Relaxed structures: Fm-3m Al(100) on I23 Bi12GeO20(100)

13 cells of Al(100) on 1 of Bi12GeO20(100), with [05-1] along [001]; the film is strained by −0.3% and −0.3% in the plane and +0.4% along its normal. The learned potential PET-MAD placed the film on the substrate, for up to three pairs of terminations. DFT then relaxed up to 6 Å on each side of the interface, with the rest of the substrate held and the rest of the film rigid, and the same atoms of each slab alone.

The interface (Al78Bi48Ge4O80), relaxed in r2SCAN+rVV10:
210
Lattice="10.1127 0 0 0 10.1127 0 0 0 44.8" pbc="T T F"
O 3.459 5.045 6.628
O 6.66 5.066 6.63
Bi 6.849 0.262 7.129
Bi 5 3.392 7.084
Bi 5.116 6.715 7.084
Bi 3.261 9.844 7.132
O 2.202 8.006 7.448
O 7.903 2.098 7.453
O 0.222 3.726 7.584
O 9.889 6.387 7.584
O 5.136 1.267 7.774
O 4.972 8.838 7.78
Bi 1.959 4.95 8.13
Bi 8.158 5.164 8.136
O 3.146 3.088 8.332
O 6.968 7.024 8.336
Bi 9.818 1.906 8.396
Bi 0.289 8.207 8.397
O 2.481 0.173 8.998
O 7.629 9.938 8.997
O 5.867 3.922 9.096
O 4.243 6.187 9.094
Bi 3.268 1.909 10.13
Bi 6.843 8.205 10.13
O 8.792 2.553 10.17
Ge 5.055 5.056 10.193
O 1.318 7.559 10.168
Bi 6.854 1.759 10.433
O 1.328 2.568 10.416
O 8.782 7.541 10.42
Bi 3.256 8.353 10.433
O 3.977 4.139 11.223
O 6.13 5.974 11.226
O 7.649 0.158 11.657
O 2.467 9.956 11.655
Bi 8.288 4.904 12.04
Bi 1.825 5.208 12.04
Bi 0.152 1.771 12.094
Bi 9.961 8.342 12.094
O 7.036 3.077 12.249
O 3.077 7.036 12.249
O 4.934 1.349 12.769
O 9.99 3.708 12.826
O 0.123 6.405 12.826
O 5.179 8.764 12.769
O 1.98 1.98 13.346
O 8.133 8.133 13.346
Bi 5.208 3.286 13.501
Bi 4.904 6.827 13.501
Bi 3.231 0.152 13.555
Bi 6.881 9.961 13.555
O 2.557 4.934 13.977
O 7.556 5.179 13.977
O 9.09 1.023 14.303
O 1.023 9.09 14.303
O 6.405 2.5 15.203
Bi 1.771 3.231 15.174
Bi 8.342 6.881 15.174
O 3.708 7.613 15.203
Ge 0 0 15.326
O 3.708 2.5 15.448
O 6.405 7.613 15.448
Bi 8.342 3.231 15.478
Bi 1.771 6.881 15.478
O 1.023 1.023 16.349
O 9.09 9.09 16.349
O 7.556 4.934 16.674
O 2.557 5.179 16.674
Bi 6.881 0.152 17.096
Bi 3.231 9.961 17.096
Bi 4.904 3.286 17.151
Bi 5.208 6.827 17.151
O 8.133 1.98 17.305
O 1.98 8.133 17.305
O 0.123 3.708 17.826
O 9.99 6.405 17.826
O 5.179 1.349 17.882
O 4.934 8.764 17.882
O 3.077 3.077 18.402
O 7.036 7.036 18.402
Bi 9.961 1.771 18.557
Bi 1.825 4.904 18.611
Bi 8.288 5.208 18.611
Bi 0.152 8.342 18.557
O 2.5 0.123 19.033
O 7.613 9.99 19.033
O 6.079 4.033 19.359
O 4.033 6.079 19.359
Bi 3.286 1.825 20.23
Bi 6.827 8.288 20.23
O 8.764 2.557 20.259
O 1.349 7.556 20.259
Ge 5.056 5.056 20.382
Bi 6.827 1.825 20.534
O 1.349 2.557 20.505
O 8.764 7.556 20.505
Bi 3.286 8.288 20.534
O 4.056 4.032 21.399
O 6.047 6.12 21.408
O 2.531 9.915 21.747
O 7.72 0.245 21.856
Bi 8.307 4.925 22.045
Bi 10.005 8.462 22.147
O 6.926 3.279 22.204
Bi 0.29 1.858 22.275
O 3.224 6.96 22.335
Bi 1.842 5.192 22.393
O 4.978 1.367 22.639
O 9.984 3.8 22.906
O 0.155 6.513 22.911
O 5.363 8.732 22.939
O 2.222 2.089 23.248
Bi 5.206 3.266 23.447
Bi 5.051 6.789 23.476
Bi 3.315 0.238 23.637
O 8.416 8.28 23.692
Bi 7.049 10.091 23.83
O 7.512 5.529 23.897
O 1.204 9.296 24.24
O 2.391 5.101 24.423
O 9.107 0.875 24.757
O 6.508 2.238 24.798
Bi 8.962 6.62 24.983
Ge 0.207 10 25.455
Bi 1.808 3.3 25.575
Bi 2.781 7.137 25.828
Al 5.96 2.266 26.42
Bi 8.913 3.435 26.375
O 4.2 2.107 26.478
O 7.412 7.493 26.551
O 9.751 8.719 26.628
O 1.147 0.769 26.771
O 3.583 9.223 26.889
Al 8.204 8.79 27.574
Al 0.768 7.715 27.938
Al 2.393 10.063 27.915
Al 6.66 6.693 27.959
Al 4.751 8.618 28.091
Al 0.092 1.602 28.152
Al 3.999 2.254 28.221
Al 5.842 4.306 28.25
Al 3.61 6.007 28.204
Al 6.653 0.661 28.302
Al 1.726 3.931 28.327
Al 9.477 5.381 28.299
Al 9.064 7.379 30.011
Al 0.574 9.601 29.993
Al 4.458 0.28 30.11
Al 2.094 1.813 30.065
Al 1.398 5.816 30.139
Al 2.906 8.062 30.077
Al 6.779 8.771 30.095
Al 8.439 1.085 30.187
Al 6.083 2.574 30.228
Al 9.908 3.441 30.235
Al 3.719 4.138 30.205
Al 7.59 4.973 30.194
Al 5.241 6.502 30.295
Al 0.955 7.704 32.135
Al 8.74 9.24 32.142
Al 2.517 9.993 32.127
Al 6.407 0.645 32.199
Al 0.226 1.438 32.198
Al 4.077 2.213 32.188
Al 7.971 3.007 32.206
Al 1.745 3.786 32.19
Al 5.644 4.55 32.238
Al 9.557 5.376 32.198
Al 3.287 6.135 32.206
Al 7.231 6.882 32.195
Al 4.865 8.461 32.186
Al 4.476 0.282 34.171
Al 8.366 1.06 34.171
Al 2.142 1.837 34.171
Al 6.032 2.615 34.171
Al 9.921 3.393 34.171
Al 3.698 4.171 34.171
Al 7.588 4.949 34.171
Al 1.365 5.727 34.171
Al 5.254 6.505 34.171
Al 9.143 7.283 34.171
Al 2.92 8.061 34.171
Al 6.81 8.839 34.171
Al 0.587 9.617 34.171
Al 6.421 0.671 36.188
Al 0.198 1.448 36.188
Al 4.087 2.226 36.188
Al 7.977 3.004 36.188
Al 1.753 3.782 36.188
Al 5.643 4.56 36.188
Al 9.532 5.338 36.188
Al 3.309 6.116 36.188
Al 7.199 6.894 36.188
Al 0.976 7.672 36.188
Al 4.865 8.45 36.188
Al 8.755 9.227 36.188
Al 2.531 10.005 36.188
Al 4.478 0.28 38.223
Al 8.367 1.058 38.223
Al 2.144 1.836 38.223
Al 6.033 2.614 38.223
Al 9.923 3.392 38.223
Al 3.7 4.17 38.223
Al 7.589 4.947 38.223
Al 1.366 5.725 38.223
Al 5.255 6.503 38.223
Al 9.145 7.281 38.223
Al 2.922 8.059 38.223
Al 6.811 8.837 38.223
Al 0.588 9.615 38.223

The strained slab of Fm-3m Al(100) alone (Al78), relaxed in r2SCAN+rVV10:
78
Lattice="10.1127 0 0 0 10.1127 0 0 0 24" pbc="T T F"
Al 6.482 0.648 7.056
Al 0.259 1.426 7.056
Al 4.149 2.204 7.056
Al 8.038 2.982 7.056
Al 1.815 3.76 7.056
Al 5.704 4.538 7.056
Al 9.594 5.316 7.056
Al 3.371 6.094 7.056
Al 7.26 6.872 7.056
Al 1.037 7.65 7.056
Al 4.926 8.428 7.056
Al 8.816 9.205 7.056
Al 2.593 9.983 7.056
Al 4.537 0.26 9.056
Al 8.427 1.038 9.056
Al 2.204 1.815 9.056
Al 6.093 2.593 9.056
Al 9.983 3.371 9.056
Al 3.759 4.149 9.056
Al 7.649 4.927 9.056
Al 1.426 5.705 9.056
Al 5.315 6.483 9.056
Al 9.205 7.261 9.056
Al 2.982 8.039 9.056
Al 6.871 8.816 9.056
Al 0.648 9.594 9.056
Al 6.482 0.648 11.045
Al 0.259 1.426 11.045
Al 4.148 2.204 11.045
Al 8.038 2.982 11.045
Al 1.815 3.76 11.045
Al 5.704 4.538 11.045
Al 9.594 5.316 11.045
Al 3.37 6.094 11.045
Al 7.26 6.872 11.045
Al 1.037 7.65 11.045
Al 4.926 8.428 11.045
Al 8.816 9.205 11.045
Al 2.592 9.983 11.045
Al 4.537 0.26 13.012
Al 8.426 1.037 13.012
Al 2.203 1.815 13.012
Al 6.093 2.593 13.012
Al 9.982 3.371 13.012
Al 3.759 4.149 13.012
Al 7.648 4.927 13.012
Al 1.425 5.705 13.012
Al 5.315 6.483 13.012
Al 9.204 7.261 13.012
Al 2.981 8.039 13.012
Al 6.87 8.816 13.012
Al 0.647 9.594 13.012
Al 6.482 0.648 15.03
Al 0.258 1.426 15.03
Al 4.148 2.204 15.03
Al 8.037 2.982 15.03
Al 1.814 3.76 15.03
Al 5.704 4.538 15.03
Al 9.593 5.316 15.03
Al 3.37 6.094 15.03
Al 7.259 6.872 15.03
Al 1.036 7.649 15.03
Al 4.926 8.427 15.03
Al 8.815 9.205 15.03
Al 2.592 9.983 15.03
Al 4.538 0.258 17.064
Al 8.428 1.036 17.064
Al 2.205 1.814 17.064
Al 6.094 2.592 17.064
Al 9.983 3.369 17.064
Al 3.76 4.147 17.064
Al 7.65 4.925 17.064
Al 1.427 5.703 17.064
Al 5.316 6.481 17.064
Al 9.206 7.259 17.064
Al 2.982 8.037 17.064
Al 6.872 8.815 17.064
Al 0.649 9.593 17.064

The interface (Al78Bi48Ge4O80), relaxed in r2SCAN+rVV10:
210
Lattice="10.1127 0 0 0 10.1127 0 0 0 46.08" pbc="T T F"
O 8.972 1.001 6.929
O 1.145 9.11 6.933
Ge 0.001 0 7.768
O 6.221 2.245 7.824
Bi 8.149 2.859 7.766
Bi 1.971 7.251 7.761
O 3.896 7.87 7.831
Bi 1.538 3.21 8.148
Bi 8.581 6.895 8.148
O 3.36 2.311 8.334
O 6.755 7.786 8.333
O 0.919 1.095 8.839
O 9.195 9.016 8.838
O 7.653 5.002 8.996
O 2.462 5.104 8.994
Bi 4.951 3.212 9.409
Bi 5.166 6.891 9.412
Bi 6.803 0.087 9.459
Bi 3.314 10.018 9.46
O 8.195 2.045 9.743
O 1.918 8.063 9.74
O 0.509 3.506 10.081
O 9.601 6.607 10.082
O 5.13 1.319 10.328
O 4.985 8.787 10.33
Bi 9.955 1.7 11.009
O 3.253 3.267 11.033
O 6.859 6.84 11.036
Bi 0.159 8.413 11.008
Bi 2.003 4.959 11.055
Bi 8.112 5.151 11.057
O 2.491 0.169 11.41
O 7.625 9.943 11.409
O 6.146 4.064 11.819
O 3.967 6.046 11.816
Bi 3.286 1.825 12.659
O 8.764 2.557 12.688
O 1.349 7.556 12.688
Bi 6.827 8.288 12.659
Ge 5.056 5.056 12.811
O 1.349 2.557 12.933
O 8.764 7.556 12.933
Bi 6.827 1.825 12.963
Bi 3.286 8.288 12.963
O 4.033 4.033 13.834
O 6.079 6.079 13.834
O 7.613 0.123 14.159
O 2.5 9.99 14.159
Bi 0.152 1.771 14.636
Bi 8.288 4.904 14.581
Bi 1.825 5.208 14.581
Bi 9.961 8.342 14.636
O 7.036 3.077 14.79
O 3.077 7.036 14.79
O 4.934 1.349 15.31
O 5.179 8.764 15.31
O 9.99 3.708 15.367
O 0.123 6.405 15.367
O 1.98 1.98 15.887
O 8.133 8.133 15.887
Bi 5.208 3.286 16.042
Bi 4.904 6.827 16.042
Bi 3.231 0.152 16.096
Bi 6.881 9.961 16.096
O 2.557 4.934 16.518
O 7.556 5.179 16.518
O 9.09 1.023 16.844
O 1.023 9.09 16.844
O 6.405 2.5 17.744
Bi 1.771 3.231 17.715
Bi 8.342 6.881 17.715
O 3.708 7.613 17.744
Ge 0 0 17.867
O 3.708 2.5 17.989
Bi 8.342 3.231 18.019
Bi 1.771 6.881 18.019
O 6.405 7.613 17.989
O 1.023 1.023 18.89
O 9.09 9.09 18.89
O 7.556 4.934 19.216
O 2.557 5.179 19.216
Bi 6.881 0.152 19.637
Bi 3.231 9.961 19.637
Bi 4.904 3.286 19.692
Bi 5.208 6.827 19.692
O 8.133 1.98 19.847
O 1.98 8.133 19.847
O 5.179 1.349 20.424
O 0.123 3.708 20.367
O 9.99 6.405 20.367
O 4.934 8.764 20.424
O 3.077 3.077 20.944
O 7.036 7.036 20.944
Bi 9.961 1.771 21.098
Bi 0.152 8.342 21.098
Bi 1.825 4.904 21.153
Bi 8.288 5.208 21.153
O 7.649 9.969 21.544
O 2.575 0.07 21.621
O 4.047 6.164 21.807
O 6.03 4.045 21.903
Bi 3.455 1.882 22.777
O 8.877 2.556 22.823
O 1.307 7.471 22.763
Bi 6.792 8.342 22.776
Ge 4.985 5.095 22.85
Bi 6.943 1.833 22.997
O 8.734 7.537 22.98
Bi 3.188 8.281 23.051
O 1.511 2.443 23.366
O 3.799 4.071 23.665
O 6.004 6.04 23.939
O 7.524 10.098 24.164
O 2.192 9.78 24.313
Bi 0.356 1.161 24.562
O 0.146 5.511 24.702
Bi 9.88 7.575 24.73
O 3.217 6.701 24.975
O 7.101 2.479 25.055
O 5.221 8.748 25.246
O 4.54 1.173 25.275
Bi 2.267 4.792 25.265
Bi 8.416 4.356 25.47
Bi 5.277 6.769 25.918
O 8.036 7.137 25.905
Bi 6.497 0.516 25.963
O 9.902 2.907 25.951
Bi 3.257 9.85 26.237
O 1.51 1.172 26.406
Bi 4.758 3.448 27.15
Al 0.572 2.255 27.471
O 8.807 5.18 27.586
O 1.872 5.524 27.575
Al 8.25 6.894 27.639
Al 1.849 6.991 28.531
Al 2.296 4.09 28.599
Al 8.762 0.908 28.992
Al 4.265 7.841 29.048
Al 9.912 8.546 29.033
Al 6.757 8.889 28.999
Al 4.641 1.21 29.085
Al 6.957 2.942 29.116
Al 9.396 4.35 29.061
Al 5.511 5.357 29.152
Al 2.336 9.9 29.235
Al 3.471 5.679 30.885
Al 9.763 6.443 30.89
Al 6.674 0.975 30.977
Al 2.745 1.846 30.967
Al 5.067 3.328 31.034
Al 1.193 4.133 31.025
Al 7.46 4.913 31.006
Al 0.449 0.295 31.06
Al 9.016 2.555 31.111
Al 5.956 7.258 31.107
Al 1.988 7.983 31.097
Al 8.267 8.784 31.183
Al 4.353 9.554 31.167
Al 7.042 2.964 33.049
Al 1.59 6.057 33.027
Al 8.614 0.635 33.109
Al 4.724 1.428 33.081
Al 0.857 2.183 33.082
Al 3.168 3.752 33.059
Al 9.396 4.522 33.078
Al 5.511 5.288 33.065
Al 7.878 6.837 33.09
Al 3.957 7.588 33.073
Al 0.088 8.413 33.096
Al 6.29 9.174 33.126
Al 2.406 9.974 33.088
Al 0.454 0.237 35.056
Al 6.678 1.015 35.056
Al 2.788 1.793 35.056
Al 9.011 2.571 35.056
Al 5.122 3.348 35.056
Al 1.232 4.126 35.056
Al 7.455 4.904 35.056
Al 3.566 5.682 35.056
Al 9.789 6.46 35.056
Al 5.9 7.238 35.056
Al 2.01 8.016 35.056
Al 8.233 8.794 35.056
Al 4.344 9.572 35.056
Al 8.622 0.626 37.074
Al 4.733 1.404 37.074
Al 0.843 2.182 37.074
Al 7.066 2.959 37.074
Al 3.177 3.737 37.074
Al 9.4 4.515 37.074
Al 5.511 5.293 37.074
Al 1.621 6.071 37.074
Al 7.844 6.849 37.074
Al 3.955 7.627 37.074
Al 0.065 8.405 37.074
Al 6.289 9.183 37.074
Al 2.399 9.961 37.074
Al 0.456 0.239 39.108
Al 6.679 1.016 39.108
Al 2.789 1.794 39.108
Al 9.013 2.572 39.108
Al 5.123 3.35 39.108
Al 1.234 4.128 39.108
Al 7.457 4.906 39.108
Al 3.567 5.684 39.108
Al 9.791 6.462 39.108
Al 5.901 7.24 39.108
Al 2.012 8.018 39.108
Al 8.235 8.795 39.108
Al 4.345 9.573 39.108
